Relaxed surfaces of SiAsS (P2221)

Miller indices refer to the conventional cell with roughly a = 4.8 Å, b = 5.7 Å, c = 9.6 Å. A slab's termination, or an adsorbate's site, needn't be the most stable one. Unless it was free, the lattice is the bulk crystal's, which may come from another functional.

A (010) slab (8 As, 8 S and 8 Si atoms), relaxed in r2SCAN+rVV10:
24
Lattice="4.7944 0 0 0 9.5386 0 0 0 22.4444" pbc="T T F"
S 0.9 0.999 6.8
S 3.895 3.77 6.8
As 1.552 6.251 6.793
As 3.243 8.057 6.793
Si 0 2.385 8.153
Si 2.124 0.004 8.254
Si 2.67 4.765 8.254
Si 0 7.154 8.356
As 3.244 1.482 9.723
As 1.55 3.287 9.723
S 3.899 5.764 9.704
S 0.895 8.544 9.704
S 0.895 0.994 12.74
S 3.899 3.775 12.74
As 1.55 6.251 12.722
As 3.244 8.056 12.722
Si 0 2.385 14.089
Si 2.67 4.774 14.19
Si 2.124 9.534 14.19
Si 0 7.154 14.292
S 3.895 5.768 15.644
S 0.9 8.54 15.644
As 3.243 1.481 15.651
As 1.552 3.288 15.651

A (010) slab (12 As, 12 S and 12 Si atoms), relaxed in r2SCAN+rVV10 with the first 12 atoms held:
36
Lattice="4.7944 0 0 0 9.5386 0 0 0 28.075" pbc="T T F"
S 0.867 0.99 12.614
S 3.927 3.78 12.614
As 1.563 6.248 12.571
As 3.232 8.06 12.571
Si 2.12 0 14.037
Si 0 2.385 13.965
Si 2.675 4.769 14.037
Si 0 7.154 14.11
As 3.232 1.479 15.504
As 1.563 3.29 15.504
S 3.927 5.759 15.461
S 0.867 8.549 15.461
S 0.9 1 6.679
S 3.895 3.769 6.679
As 1.552 6.251 6.674
As 3.243 8.057 6.674
Si 0 2.385 8.033
Si 2.123 0.005 8.134
Si 2.671 4.764 8.134
Si 0 7.154 8.237
As 3.243 1.482 9.603
As 1.551 3.287 9.603
S 3.902 5.762 9.584
S 0.892 8.546 9.584
S 0.892 0.993 18.491
S 3.902 3.776 18.491
As 1.551 6.251 18.472
As 3.243 8.057 18.472
Si 0 2.385 19.838
Si 2.671 4.774 19.941
Si 2.123 9.534 19.941
Si 0 7.154 20.042
As 3.243 1.482 21.401
As 1.552 3.288 21.401
S 3.895 5.769 21.396
S 0.9 8.538 21.396
